Relaxed structures from a DFT study of Hf on Si's site at the coherent twin boundary on (111) in SiC (F-43m)

They can include metastable forms and reference structures, such as a clean host or a free molecule. Learned potentials proposed many of the starting structures, and made any amorphous part.

A guest at one site (C168HfSi167), relaxed in r2SCAN:
336
Lattice="9.2414 -5.3355 0 0 10.671 0 0 0 35.2273" pbc="T T T"
C 4.613 -2.663 1.862
C 7.7 -2.668 1.867
C 0 0.001 1.869
C 3.081 0.002 1.867
C 6.161 0.001 1.872
C 1.542 2.667 1.867
C 4.628 2.673 1.862
C 7.703 2.668 1.867
C 0 5.327 1.862
C 3.081 5.336 1.872
C 6.161 5.338 1.867
C 1.539 8.003 1.867
Si 6.151 -3.551 2.483
Si 1.541 -0.889 2.495
Si 4.618 -0.887 2.497
Si 7.701 -0.892 2.497
Si 0 1.779 2.495
Si 3.091 1.785 2.483
Si 6.164 1.781 2.497
Si 1.541 4.444 2.497
Si 4.624 4.449 2.497
Si 7.701 4.447 2.495
Si 0 7.103 2.483
Si 3.078 7.116 2.497
C 6.14 -3.544 4.358
C 1.539 -0.888 4.386
C 4.616 -0.884 4.386
C 7.7 -0.895 4.386
C 0 1.778 4.386
C 3.102 1.792 4.358
C 6.168 1.781 4.386
C 1.542 4.44 4.386
C 7.702 4.448 4.386
C 4.626 4.452 4.386
C 0 7.09 4.358
C 3.074 7.117 4.386
Si 7.671 -4.428 4.985
Si 3.077 -1.776 5.018
Si 6.152 -1.774 5.013
Si 1.57 0.907 4.985
Si 4.629 0.895 5.013
Si 7.702 0.88 5.013
Si 0 3.554 5.018
Si 3.089 3.562 5.013
Si 6.164 3.56 5.018
Si 1.539 6.216 5.013
Si 4.613 6.231 5.013
Si 0 8.859 4.985
C 7.538 -4.351 6.838
C 1.703 0.984 6.838
C 0 8.705 6.838
C 3.073 -1.774 6.909
C 6.137 -1.755 6.904
C 4.652 0.9 6.904
C 7.694 0.858 6.904
C 0 3.55 6.909
C 3.105 3.58 6.904
C 6.168 3.562 6.909
C 1.548 6.193 6.904
C 4.589 6.235 6.904
Si 4.612 -2.662 7.54
Si 7.667 -2.638 7.534
Hf 0 0.001 7.543
Si 3.122 0.016 7.534
Si 6.161 0.001 7.541
Si 7.693 2.624 7.534
Si 1.575 2.697 7.534
Si 4.629 2.673 7.54
Si 0 5.327 7.54
Si 3.08 5.336 7.541
Si 6.119 5.352 7.534
Si 1.548 7.96 7.534
C 4.619 -2.666 9.436
C 7.696 -2.668 9.437
C 3.082 0.005 9.437
C 6.161 0.001 9.438
C 1.544 2.668 9.437
C 4.622 2.669 9.436
C 7.704 2.665 9.437
C 0 5.334 9.436
C 3.08 5.336 9.438
C 6.159 5.34 9.437
C 1.537 8.001 9.437
C 0 0.001 9.629
Si 7.684 -4.436 10.109
Si 3.079 -1.777 10.062
Si 6.157 -1.776 10.067
Si 1.557 0.9 10.109
Si 4.623 0.893 10.067
Si 7.702 0.886 10.067
Si 0 3.556 10.062
Si 3.084 3.559 10.067
Si 6.162 3.558 10.062
Si 1.539 6.222 10.067
Si 4.617 6.228 10.067
Si 0 8.874 10.109
C 7.685 -4.437 11.987
C 3.078 -1.777 11.952
C 6.157 -1.777 11.956
C 1.555 0.899 11.987
C 4.622 0.892 11.956
C 7.702 0.887 11.956
C 0 3.555 11.952
C 3.083 3.558 11.956
C 6.163 3.559 11.952
C 1.539 6.222 11.956
C 4.618 6.228 11.956
C 0 8.875 11.987
Si 6.151 -3.551 12.599
Si 1.541 -0.89 12.594
Si 4.618 -0.887 12.583
Si 7.7 -0.891 12.583
Si 0 1.781 12.594
Si 3.09 1.785 12.599
Si 6.163 1.78 12.583
Si 1.541 4.444 12.583
Si 4.622 4.449 12.583
Si 7.699 4.446 12.594
Si 0 7.104 12.599
Si 3.077 7.115 12.583
C 6.155 -3.553 14.481
C 1.541 -0.889 14.478
C 4.619 -0.888 14.471
C 7.701 -0.89 14.471
C 0 1.78 14.478
C 3.086 1.782 14.481
C 6.162 1.78 14.471
C 1.54 4.445 14.471
C 4.622 4.448 14.471
C 7.7 4.446 14.478
C 0 7.108 14.481
C 3.078 7.115 14.471
Si 4.616 -2.665 15.103
Si 7.699 -2.667 15.103
Si 0 0.001 15.103
Si 3.081 0.002 15.103
Si 6.16 0.001 15.098
Si 1.542 2.669 15.103
Si 4.624 2.671 15.103
Si 7.701 2.667 15.103
Si 0 5.332 15.103
Si 3.08 5.336 15.098
Si 6.159 5.337 15.103
Si 1.539 8.002 15.103
C 4.618 -2.666 16.988
C 7.7 -2.667 16.988
C 0 0 16.988
C 3.081 0.001 16.988
C 6.16 0 16.985
C 1.54 2.669 16.988
C 4.623 2.67 16.988
C 7.701 2.668 16.988
C 0 5.333 16.988
C 3.08 5.336 16.985
C 6.16 5.336 16.988
C 1.54 8.003 16.988
Si 7.7 -4.446 17.614
Si 3.079 -1.778 17.615
Si 6.16 -1.778 17.614
Si 1.54 0.89 17.614
Si 4.621 0.89 17.614
Si 7.701 0.889 17.614
Si 0 3.556 17.615
Si 3.081 3.558 17.614
Si 6.161 3.558 17.615
Si 1.54 6.224 17.614
Si 4.619 6.226 17.614
Si 0 8.893 17.614
C 7.701 -4.446 19.5
C 3.08 -1.778 19.501
C 6.16 -1.778 19.5
C 1.54 0.89 19.5
C 4.621 0.89 19.5
C 7.701 0.889 19.5
C 0 3.557 19.501
C 3.08 3.558 19.5
C 6.161 3.558 19.501
C 1.54 6.225 19.5
C 4.62 6.225 19.5
C 0 8.893 19.5
Si 6.16 -3.557 20.126
Si 1.54 -0.889 20.127
Si 4.62 -0.889 20.127
Si 7.701 -0.889 20.127
Si 0 1.779 20.127
Si 3.08 1.779 20.126
Si 6.161 1.779 20.127
Si 1.54 4.446 20.127
Si 4.621 4.447 20.127
Si 7.701 4.447 20.127
Si 0 7.114 20.126
Si 3.08 7.114 20.127
C 6.161 -3.557 22.012
C 1.54 -0.889 22.013
C 4.621 -0.889 22.012
C 7.701 -0.889 22.012
C 0 1.779 22.013
C 3.08 1.779 22.012
C 6.161 1.779 22.012
C 1.54 4.446 22.012
C 4.621 4.447 22.012
C 7.701 4.447 22.013
C 0 7.114 22.012
C 3.08 7.114 22.012
Si 4.62 -2.667 22.639
Si 7.701 -2.668 22.639
Si 0 0 22.639
Si 3.08 0 22.639
Si 6.161 0 22.639
Si 1.54 2.668 22.639
Si 4.621 2.668 22.639
Si 7.701 2.668 22.639
Si 0 5.336 22.639
Si 3.08 5.336 22.639
Si 6.161 5.336 22.639
Si 1.54 8.004 22.639
C 4.621 -2.667 24.524
C 7.701 -2.667 24.524
C 0 0 24.524
C 3.081 0 24.524
C 6.161 0 24.524
C 1.54 2.668 24.524
C 4.621 2.668 24.524
C 7.701 2.668 24.524
C 0 5.336 24.524
C 3.08 5.336 24.524
C 6.161 5.336 24.524
C 1.54 8.004 24.524
Si 7.701 -4.446 25.155
Si 3.08 -1.778 25.155
Si 6.161 -1.778 25.155
Si 1.54 0.89 25.155
Si 4.621 0.89 25.155
Si 7.701 0.889 25.155
Si 0 3.557 25.155
Si 3.081 3.557 25.155
Si 6.161 3.557 25.155
Si 1.54 6.225 25.155
Si 4.621 6.225 25.155
Si 0 8.893 25.155
C 7.701 -4.446 27.046
C 3.081 -1.778 27.046
C 6.161 -1.778 27.046
C 1.541 0.89 27.046
C 4.621 0.89 27.046
C 7.701 0.89 27.046
C 0 3.557 27.046
C 3.081 3.557 27.046
C 6.161 3.557 27.046
C 1.54 6.225 27.046
C 4.621 6.225 27.046
C 0 8.893 27.046
Si 4.621 -2.667 27.671
Si 7.701 -2.667 27.671
Si 0 0 27.671
Si 3.081 0 27.671
Si 6.161 0 27.671
Si 1.541 2.668 27.671
Si 4.621 2.668 27.671
Si 7.701 2.668 27.671
Si 0 5.336 27.671
Si 3.081 5.336 27.671
Si 6.161 5.336 27.671
Si 1.54 8.004 27.671
C 4.621 -2.667 29.557
C 7.701 -2.667 29.556
C 0 0 29.556
C 3.081 0 29.556
C 6.161 0 29.556
C 1.541 2.668 29.556
C 4.621 2.668 29.557
C 7.702 2.668 29.556
C 0 5.336 29.557
C 3.081 5.336 29.556
C 6.161 5.336 29.556
C 1.54 8.004 29.556
Si 6.161 -3.557 30.184
Si 1.54 -0.889 30.183
Si 4.621 -0.889 30.183
Si 7.701 -0.889 30.183
Si 0 1.779 30.183
Si 3.081 1.779 30.184
Si 6.161 1.779 30.183
Si 1.541 4.447 30.183
Si 4.621 4.447 30.183
Si 7.702 4.447 30.183
Si 0 7.114 30.184
Si 3.081 7.114 30.183
C 6.161 -3.556 32.07
C 1.54 -0.889 32.068
C 4.621 -0.889 32.069
C 7.701 -0.889 32.069
C 0 1.778 32.068
C 3.081 1.779 32.07
C 6.161 1.779 32.069
C 1.541 4.447 32.069
C 4.621 4.447 32.069
C 7.702 4.447 32.068
C 0 7.114 32.07
C 3.081 7.114 32.069
Si 7.702 -4.446 32.696
Si 3.08 -1.778 32.694
Si 6.161 -1.778 32.696
Si 1.54 0.89 32.696
Si 4.621 0.89 32.696
Si 7.701 0.889 32.696
Si 0 3.557 32.694
Si 3.081 3.558 32.696
Si 6.162 3.558 32.694
Si 1.541 6.225 32.696
Si 4.621 6.225 32.696
Si 0 8.893 32.696
C 7.702 -4.446 34.582
C 3.079 -1.777 34.579
C 6.161 -1.778 34.583
C 1.54 0.89 34.582
C 4.622 0.89 34.583
C 7.702 0.889 34.583
C 0 3.556 34.579
C 3.081 3.558 34.583
C 6.163 3.559 34.579
C 1.541 6.225 34.583
C 4.62 6.226 34.583
C 0 8.893 34.582
Si 4.618 -2.665 35.206
Si 7.702 -2.667 35.208
Si 0 0.001 35.209
Si 3.081 0.001 35.208
Si 6.161 0.001 35.211
Si 1.541 2.668 35.208
Si 4.624 2.67 35.206
Si 7.702 2.668 35.208
Si 0 5.332 35.206
Si 3.081 5.336 35.211
Si 6.161 5.336 35.208
Si 1.54 8.004 35.208

A guest at one site (C168HfSi167), relaxed in r2SCAN:
336
Lattice="9.2414 -5.3355 0 0 10.671 0 0 0 35.2273" pbc="T T T"
C 4.62 -2.667 1.87
C 7.703 -2.668 1.874
C 0.001 0.001 1.874
C 3.08 0.001 1.874
C 6.16 0.001 1.87
C 1.54 2.668 1.874
C 4.619 2.667 1.874
C 7.702 2.668 1.87
C 0 5.335 1.87
C 3.081 5.335 1.87
C 6.162 5.336 1.87
C 1.54 8.005 1.874
Si 6.16 -3.556 2.497
Si 1.54 -0.887 2.503
Si 4.621 -0.889 2.498
Si 7.7 -0.888 2.497
Si 0.002 1.778 2.503
Si 3.079 1.778 2.503
Si 6.162 1.78 2.497
Si 1.54 4.447 2.498
Si 4.622 4.447 2.497
Si 7.701 4.446 2.498
Si 0 7.113 2.497
Si 3.08 7.113 2.497
C 6.158 -3.554 4.381
C 1.54 -0.887 4.394
C 4.621 -0.889 4.384
C 7.698 -0.887 4.381
C 0.002 1.778 4.394
C 3.079 1.778 4.394
C 6.164 1.781 4.381
C 1.54 4.447 4.384
C 4.624 4.448 4.381
C 7.701 4.447 4.384
C 0 7.111 4.381
C 3.08 7.111 4.381
Si 6.16 -1.778 5.013
Si 9.236 -1.773 5.007
Si 1.54 0.89 5.035
Si 4.627 0.892 5.007
Si 7.701 0.89 5.011
Si 3.086 3.562 5.007
Si 6.162 3.558 5.013
Si 9.24 3.551 5.007
Si 1.54 6.224 5.013
Si 4.621 6.225 5.011
Si 7.695 6.227 5.007
Si 3.082 8.886 5.007
C 6.16 -1.778 6.902
C 9.23 -1.767 6.887
C 4.636 0.894 6.887
C 7.701 0.89 6.896
C 9.238 3.542 6.887
C 3.092 3.568 6.887
C 6.161 3.558 6.902
C 1.54 6.225 6.902
C 4.621 6.225 6.896
C 7.686 6.23 6.887
C 3.084 8.878 6.887
C 1.54 0.89 6.953
Si 7.701 -2.667 7.531
Si 3.125 -0.026 7.514
Si 6.169 -0.001 7.536
Si 9.238 0.008 7.536
Si 1.54 2.72 7.514
Si 4.621 2.668 7.531
Si 7.696 2.661 7.536
Si 3.084 5.344 7.536
Si 6.152 5.335 7.536
Si 9.196 5.31 7.514
Si 1.54 8.003 7.531
Si 4.626 7.997 7.536
C 7.708 -2.671 9.427
C 3.266 -0.107 9.359
C 6.196 -0.008 9.432
C 9.23 0.035 9.432
C 7.676 2.641 9.432
C 4.614 2.664 9.427
C 1.54 2.883 9.359
C 9.055 5.229 9.359
C 6.125 5.328 9.432
C 3.091 5.371 9.432
C 1.54 8.011 9.427
C 4.645 7.977 9.432
Hf 1.54 0.89 9.995
Si 6.167 -1.782 10.058
Si 9.227 -1.732 10.055
Si 4.668 0.879 10.055
Si 7.701 0.89 10.066
Si 9.208 3.522 10.055
Si 3.094 3.604 10.055
Si 6.154 3.554 10.058
Si 1.54 6.233 10.058
Si 4.62 6.225 10.066
Si 7.654 6.214 10.055
Si 3.113 8.857 10.055
C 6.162 -1.779 11.948
C 9.239 -1.776 11.948
C 4.623 0.89 11.948
C 3.082 3.56 11.948
C 6.159 3.557 11.948
C 9.24 3.555 11.948
C 1.54 6.227 11.948
C 7.698 6.225 11.948
C 3.081 8.891 11.948
C 7.701 0.89 11.955
C 4.62 6.225 11.955
C 1.54 0.89 12.107
Si 6.159 -3.556 12.583
Si 9.231 -3.551 12.609
Si 4.621 -0.889 12.578
Si 7.699 -0.888 12.583
Si 3.09 1.785 12.609
Si 6.162 1.78 12.583
Si 1.54 4.448 12.578
Si 4.622 4.448 12.583
Si 7.7 4.446 12.578
Si 0 7.112 12.583
Si 3.08 7.112 12.583
Si 1.54 9.771 12.609
C 6.159 -3.555 14.471
C 9.227 -3.549 14.492
C 4.619 -0.888 14.467
C 7.698 -0.889 14.471
C 3.094 1.787 14.492
C 6.162 1.781 14.471
C 1.54 4.446 14.467
C 4.623 4.447 14.471
C 7.701 4.447 14.467
C 0 7.112 14.471
C 3.079 7.112 14.471
C 1.54 9.766 14.492
Si 9.24 -5.336 15.103
Si 4.618 -2.667 15.097
Si 7.694 -2.663 15.109
Si 3.081 0 15.103
Si 6.159 0.002 15.097
Si 9.24 -0.001 15.097
Si 1.54 2.669 15.103
Si 4.627 2.672 15.109
Si 7.703 2.669 15.097
Si 3.081 5.334 15.097
Si 6.162 5.337 15.097
Si 1.54 7.995 15.109
C 9.24 -5.335 16.989
C 4.619 -2.667 16.985
C 7.696 -2.665 16.993
C 3.081 0 16.989
C 6.159 0.001 16.985
C 1.54 2.669 16.989
C 4.625 2.671 16.993
C 7.702 2.669 16.985
C -0.001 5.335 16.985
C 3.08 5.335 16.985
C 6.161 5.337 16.985
C 1.54 7.998 16.993
Si 7.7 -4.445 17.615
Si 6.158 -1.776 17.616
Si 9.24 -1.778 17.615
Si 1.54 0.89 17.614
Si 4.621 0.891 17.615
Si 7.701 0.89 17.612
Si 3.081 3.558 17.615
Si 6.163 3.559 17.616
Si 1.54 6.222 17.616
Si 4.62 6.225 17.612
Si 0 8.892 17.615
Si 3.079 8.892 17.615
C 7.7 -4.446 19.501
C 3.08 -1.778 19.501
C 6.159 -1.777 19.502
C 1.54 0.89 19.501
C 4.62 0.89 19.501
C 7.701 0.89 19.499
C -0.001 3.558 19.501
C 3.08 3.558 19.501
C 6.162 3.558 19.502
C 1.54 6.223 19.502
C 4.62 6.225 19.499
C -0.001 8.893 19.501
Si 6.16 -3.556 20.127
Si 1.54 -0.889 20.128
Si 4.619 -0.888 20.129
Si 7.7 -0.889 20.127
Si -0.001 1.779 20.128
Si 3.08 1.779 20.128
Si 6.161 1.779 20.127
Si 1.54 4.446 20.129
Si 4.621 4.447 20.127
Si 7.701 4.447 20.129
Si 0 7.114 20.127
Si 3.08 7.114 20.127
C 6.16 -3.557 22.014
C 1.54 -0.889 22.014
C 4.62 -0.889 22.015
C 7.701 -0.889 22.014
C 0 1.779 22.014
C 3.08 1.779 22.014
C 6.161 1.779 22.014
C 1.54 4.446 22.015
C 4.62 4.447 22.014
C 7.701 4.447 22.015
C 0 7.114 22.014
C 3.08 7.114 22.014
Si 4.62 -2.667 22.64
Si 7.701 -2.667 22.64
Si 0 0 22.641
Si 3.08 0 22.641
Si 6.16 0.001 22.64
Si 1.54 2.668 22.641
Si 4.62 2.668 22.64
Si 7.701 2.668 22.64
Si 0 5.336 22.64
Si 3.08 5.336 22.64
Si 6.161 5.336 22.64
Si 1.54 8.003 22.64
C 4.62 -2.667 24.526
C 7.701 -2.667 24.526
C 0 0 24.526
C 3.08 0 24.526
C 6.161 0 24.526
C 1.54 2.668 24.526
C 4.621 2.668 24.526
C 7.701 2.668 24.526
C 0 5.336 24.526
C 3.08 5.336 24.526
C 6.161 5.336 24.526
C 1.54 8.004 24.526
Si 7.701 -4.446 25.158
Si 3.08 -1.778 25.158
Si 6.161 -1.778 25.157
Si 1.54 0.89 25.158
Si 4.62 0.89 25.158
Si 7.701 0.89 25.158
Si 0 3.557 25.158
Si 3.08 3.557 25.158
Si 6.161 3.557 25.157
Si 1.54 6.225 25.157
Si 4.62 6.225 25.158
Si 0 8.893 25.158
C 7.701 -4.446 27.049
C 3.08 -1.778 27.049
C 6.161 -1.778 27.049
C 1.54 0.89 27.049
C 4.621 0.89 27.049
C 7.701 0.89 27.049
C 0 3.557 27.049
C 3.08 3.557 27.049
C 6.161 3.557 27.049
C 1.54 6.225 27.049
C 4.621 6.225 27.049
C 0 8.893 27.049
Si 4.621 -2.667 27.674
Si 7.701 -2.667 27.674
Si 0 0 27.674
Si 3.08 0 27.674
Si 6.161 0 27.674
Si 1.54 2.668 27.674
Si 4.621 2.668 27.674
Si 7.701 2.668 27.674
Si 0 5.336 27.674
Si 3.08 5.336 27.674
Si 6.161 5.336 27.674
Si 1.54 8.004 27.674
C 4.621 -2.667 29.56
C 7.701 -2.667 29.56
C 0 0 29.56
C 3.081 0 29.56
C 6.161 0 29.56
C 1.54 2.668 29.56
C 4.621 2.668 29.56
C 7.701 2.668 29.56
C 0 5.336 29.56
C 3.08 5.336 29.56
C 6.161 5.336 29.56
C 1.54 8.004 29.56
Si 6.161 -3.557 30.187
Si 1.54 -0.889 30.187
Si 4.621 -0.889 30.187
Si 7.701 -0.889 30.187
Si 0 1.779 30.187
Si 3.08 1.779 30.187
Si 6.161 1.779 30.187
Si 1.54 4.447 30.187
Si 4.621 4.447 30.187
Si 7.701 4.447 30.187
Si 0 7.114 30.187
Si 3.08 7.114 30.187
C 6.161 -3.557 32.073
C 1.54 -0.889 32.073
C 4.621 -0.889 32.073
C 7.701 -0.889 32.073
C 0 1.779 32.073
C 3.08 1.779 32.073
C 6.161 1.779 32.073
C 1.54 4.447 32.073
C 4.621 4.446 32.073
C 7.701 4.446 32.073
C 0 7.115 32.073
C 3.081 7.115 32.073
Si 7.702 -4.446 32.7
Si 3.08 -1.778 32.7
Si 6.161 -1.778 32.7
Si 1.54 0.89 32.7
Si 4.621 0.89 32.7
Si 7.701 0.89 32.699
Si 0 3.557 32.7
Si 3.08 3.557 32.7
Si 6.161 3.557 32.7
Si 1.54 6.226 32.7
Si 4.621 6.225 32.699
Si 0 8.893 32.7
C 7.702 -4.446 34.586
C 3.08 -1.778 34.586
C 6.162 -1.779 34.586
C 1.54 0.89 34.587
C 4.62 0.889 34.586
C 7.701 0.89 34.585
C 0.001 3.557 34.586
C 3.08 3.557 34.586
C 6.16 3.557 34.586
C 1.54 6.226 34.586
C 4.621 6.225 34.585
C 0 8.893 34.586
Si 4.621 -2.667 35.212
Si 7.702 -2.668 35.214
Si 0 0.001 35.214
Si 3.08 0.001 35.214
Si 6.161 0 35.212
Si 1.54 2.668 35.214
Si 4.62 2.668 35.214
Si 7.701 2.668 35.212
Si 0 5.336 35.212
Si 3.081 5.336 35.212
Si 6.161 5.336 35.212
Si 1.54 8.005 35.214

A guest at one site (C168HfSi167), relaxed in r2SCAN:
336
Lattice="9.2414 -5.3355 0 0 10.671 0 0 0 35.2273" pbc="T T T"
C 7.68 -2.655 1.842
C 4.642 2.68 1.842
C 1.54 7.98 1.842
C 0.001 0.001 1.869
C 3.08 0.001 1.869
C 6.156 0.005 1.87
C 9.24 -0.006 1.87
C 1.54 2.667 1.869
C 7.708 2.67 1.87
C 3.082 5.33 1.87
C 6.166 5.341 1.87
C 4.615 8.006 1.87
Si 6.154 -3.551 2.497
Si 9.212 -3.539 2.469
Si 4.618 -0.887 2.501
Si 7.693 -0.885 2.497
Si 3.11 1.796 2.469
Si 6.168 1.784 2.497
Si 1.54 4.444 2.501
Si 7.704 4.448 2.501
Si 4.629 4.451 2.497
Si 0.001 7.106 2.497
Si 3.08 7.106 2.497
Si 1.54 9.748 2.469
C 9.08 -3.463 4.322
C 3.242 1.872 4.322
C 1.54 9.596 4.322
C 4.615 -0.886 4.392
C 7.678 -0.867 4.39
C 9.234 1.749 4.39
C 6.191 1.788 4.39
C 1.54 4.441 4.392
C 4.643 4.468 4.39
C 7.706 4.45 4.392
C 3.088 7.084 4.39
C 6.131 7.124 4.39
Si 6.154 -1.774 5.021
Si 9.211 -1.747 5.015
Hf 1.54 0.89 5.028
Si 4.662 0.901 5.015
Si 7.701 0.89 5.021
Si 9.23 3.517 5.015
Si 3.11 3.588 5.015
Si 6.167 3.562 5.021
Si 1.54 6.218 5.021
Si 4.621 6.226 5.021
Si 7.66 6.236 5.015
Si 3.092 8.852 5.015
C 7.701 -4.445 6.912
C 3.08 -1.778 6.912
C 6.16 -1.777 6.912
C 4.62 0.891 6.912
C 7.701 0.89 6.911
C -0.001 3.558 6.912
C 3.081 3.558 6.912
C 6.161 3.558 6.912
C 1.54 6.225 6.912
C 4.62 6.226 6.911
C 0 8.893 6.912
C 1.54 0.89 7.119
Si 4.621 -2.669 7.547
Si 7.7 -2.667 7.548
Si 6.163 0.001 7.547
Si 9.24 0.003 7.547
Si 4.621 2.669 7.548
Si 7.7 2.667 7.547
Si 3.081 5.338 7.547
Si 6.159 5.336 7.547
Si 1.54 8.004 7.548
Si 3.096 -0.008 7.59
Si 1.54 2.687 7.59
Si 9.225 5.327 7.59
C 4.622 -2.669 9.441
C 7.703 -2.668 9.444
C 6.163 0 9.441
C 9.24 0.003 9.441
C 4.618 2.668 9.444
C 7.699 2.667 9.441
C 3.081 5.339 9.441
C 6.158 5.336 9.441
C 1.54 8.006 9.444
C 3.097 -0.009 9.474
C 1.54 2.688 9.474
C 9.224 5.327 9.474
Si 6.161 -1.778 10.068
Si 9.238 -1.771 10.08
Si 1.54 0.89 10.069
Si 4.628 0.89 10.08
Si 7.701 0.89 10.068
Si 3.083 3.564 10.08
Si 6.16 3.557 10.068
Si 9.237 3.552 10.08
Si 1.54 6.227 10.068
Si 4.62 6.226 10.068
Si 7.693 6.225 10.08
Si 3.084 8.887 10.08
C 7.697 -4.444 11.963
C 6.159 -1.777 11.956
C 9.237 -1.776 11.963
C 1.54 0.89 11.958
C 4.624 0.892 11.963
C 7.701 0.89 11.956
C 3.084 3.56 11.963
C 6.161 3.558 11.956
C 1.54 6.224 11.956
C 4.62 6.226 11.956
C -0.001 8.889 11.963
C 3.08 8.889 11.963
Si 6.158 -3.555 12.587
Si 9.24 -3.556 12.586
Si 1.54 -0.889 12.586
Si 4.62 -0.889 12.586
Si 7.698 -0.887 12.587
Si 3.08 1.78 12.586
Si 6.162 1.781 12.587
Si 1.54 4.447 12.586
Si 4.622 4.448 12.587
Si 7.701 4.447 12.586
Si 0 7.112 12.587
Si 3.08 7.112 12.587
C 6.159 -3.556 14.472
C 1.54 -0.889 14.472
C 4.62 -0.889 14.472
C 7.699 -0.888 14.472
C -0.001 1.779 14.472
C 3.08 1.779 14.472
C 6.162 1.78 14.472
C 1.54 4.447 14.472
C 4.622 4.448 14.472
C 7.701 4.447 14.472
C 0 7.113 14.472
C 3.08 7.113 14.472
Si 4.619 -2.667 15.099
Si 7.7 -2.667 15.098
Si 0 0.001 15.098
Si 3.08 0.001 15.098
Si 6.16 0.001 15.099
Si 1.54 2.668 15.098
Si 4.621 2.669 15.098
Si 7.701 2.668 15.099
Si -0.001 5.335 15.099
Si 3.08 5.335 15.099
Si 6.161 5.337 15.099
Si 1.54 8.003 15.098
C 4.62 -2.667 16.985
C 7.701 -2.667 16.984
C 0 0 16.984
C 3.08 0 16.984
C 6.16 0.001 16.985
C 1.54 2.668 16.984
C 4.62 2.668 16.984
C 7.701 2.668 16.985
C -0.001 5.336 16.985
C 3.08 5.336 16.985
C 6.161 5.336 16.985
C 1.54 8.003 16.984
Si 7.701 -4.446 17.611
Si 3.08 -1.778 17.611
Si 6.16 -1.778 17.611
Si 1.54 0.89 17.611
Si 4.62 0.89 17.611
Si 7.701 0.89 17.611
Si 0 3.557 17.611
Si 3.08 3.557 17.611
Si 6.161 3.557 17.611
Si 1.54 6.225 17.611
Si 4.62 6.225 17.611
Si 0 8.893 17.611
C 7.701 -4.446 19.497
C 3.08 -1.778 19.497
C 6.161 -1.778 19.497
C 1.54 0.889 19.497
C 4.62 0.889 19.497
C 7.701 0.889 19.497
C 0 3.557 19.497
C 3.08 3.557 19.497
C 6.161 3.557 19.497
C 1.54 6.225 19.497
C 4.62 6.225 19.497
C 0 8.893 19.497
Si 6.161 -3.557 20.123
Si 1.54 -0.889 20.123
Si 4.62 -0.889 20.123
Si 7.701 -0.889 20.123
Si 0 1.779 20.123
Si 3.08 1.779 20.123
Si 6.161 1.779 20.123
Si 1.54 4.446 20.123
Si 4.621 4.446 20.123
Si 7.701 4.446 20.123
Si 0 7.114 20.123
Si 3.08 7.114 20.123
C 6.161 -3.557 22.009
C 1.54 -0.889 22.009
C 4.621 -0.889 22.009
C 7.701 -0.889 22.009
C 0 1.779 22.009
C 3.08 1.779 22.009
C 6.161 1.779 22.009
C 1.54 4.446 22.009
C 4.621 4.446 22.009
C 7.701 4.446 22.009
C 0 7.114 22.009
C 3.08 7.114 22.009
Si 4.621 -2.668 22.635
Si 7.701 -2.668 22.635
Si 0 0 22.635
Si 3.081 0 22.635
Si 6.161 0 22.635
Si 1.54 2.668 22.635
Si 4.621 2.668 22.635
Si 7.701 2.668 22.635
Si 0 5.336 22.635
Si 3.08 5.336 22.635
Si 6.161 5.336 22.635
Si 1.54 8.003 22.635
C 4.621 -2.668 24.521
C 7.701 -2.668 24.521
C 0 0 24.52
C 3.081 0 24.52
C 6.161 0 24.521
C 1.54 2.668 24.52
C 4.621 2.668 24.521
C 7.701 2.668 24.521
C 0 5.335 24.521
C 3.081 5.335 24.521
C 6.161 5.335 24.521
C 1.54 8.003 24.521
Si 7.701 -4.446 25.152
Si 3.081 -1.779 25.152
Si 6.161 -1.779 25.152
Si 1.54 0.889 25.151
Si 4.621 0.889 25.152
Si 7.701 0.889 25.152
Si 0 3.557 25.152
Si 3.081 3.557 25.152
Si 6.161 3.557 25.152
Si 1.54 6.225 25.152
Si 4.621 6.225 25.152
Si 0 8.892 25.152
C 7.702 -4.446 27.043
C 3.081 -1.779 27.043
C 6.161 -1.779 27.043
C 1.541 0.889 27.042
C 4.621 0.889 27.043
C 7.702 0.889 27.043
C 0 3.557 27.043
C 3.081 3.557 27.043
C 6.161 3.557 27.043
C 1.541 6.225 27.043
C 4.621 6.225 27.043
C 0 8.892 27.043
Si 4.621 -2.668 27.667
Si 7.702 -2.668 27.668
Si 0.001 0 27.667
Si 3.081 0 27.667
Si 6.161 0 27.667
Si 1.541 2.667 27.667
Si 4.621 2.668 27.668
Si 7.702 2.668 27.667
Si 0 5.335 27.667
Si 3.081 5.336 27.667
Si 6.161 5.336 27.667
Si 1.541 8.003 27.668
C 4.621 -2.668 29.553
C 7.701 -2.668 29.553
C 0.001 0 29.552
C 3.08 0 29.552
C 6.161 0 29.553
C 1.541 2.667 29.552
C 4.621 2.668 29.553
C 7.702 2.668 29.553
C 0 5.335 29.553
C 3.081 5.335 29.553
C 6.161 5.336 29.553
C 1.541 8.003 29.553
Si 6.161 -3.557 30.18
Si 1.541 -0.889 30.18
Si 4.62 -0.889 30.178
Si 7.701 -0.889 30.18
Si 0.001 1.779 30.18
Si 3.081 1.779 30.18
Si 6.162 1.779 30.18
Si 1.541 4.445 30.178
Si 4.621 4.447 30.18
Si 7.702 4.447 30.178
Si 0 7.114 30.18
Si 3.081 7.114 30.18
C 6.161 -3.556 32.066
C 1.541 -0.889 32.066
C 4.619 -0.888 32.063
C 7.701 -0.889 32.066
C 0.001 1.779 32.066
C 3.081 1.779 32.066
C 6.162 1.779 32.066
C 1.541 4.444 32.063
C 4.622 4.447 32.066
C 7.703 4.448 32.063
C 0 7.114 32.066
C 3.081 7.114 32.066
Si 7.702 -4.446 32.692
Si 3.081 -1.778 32.692
Si 6.158 -1.776 32.69
Si 1.541 0.89 32.693
Si 4.621 0.89 32.692
Si 7.702 0.89 32.695
Si 0 3.557 32.692
Si 3.081 3.557 32.692
Si 6.165 3.559 32.69
Si 1.541 6.221 32.69
Si 4.621 6.225 32.695
Si 0.001 8.893 32.692
C 7.702 -4.444 34.578
C 3.079 -1.779 34.578
C 6.154 -1.774 34.573
C 9.24 -1.779 34.578
C 1.541 0.89 34.58
C 4.621 0.891 34.578
C 7.701 0.89 34.583
C 3.082 3.557 34.578
C 6.169 3.562 34.573
C 1.541 6.217 34.573
C 4.621 6.225 34.583
C 0.002 8.892 34.578
Si 4.618 -2.666 35.208
Si 7.692 -2.662 35.195
Si 0 0 35.206
Si 3.081 0 35.206
Si 6.159 0.002 35.208
Si 1.541 2.669 35.206
Si 4.631 2.674 35.195
Si 7.704 2.669 35.208
Si 0 5.333 35.208
Si 3.081 5.333 35.208
Si 6.164 5.338 35.208
Si 1.541 7.992 35.195
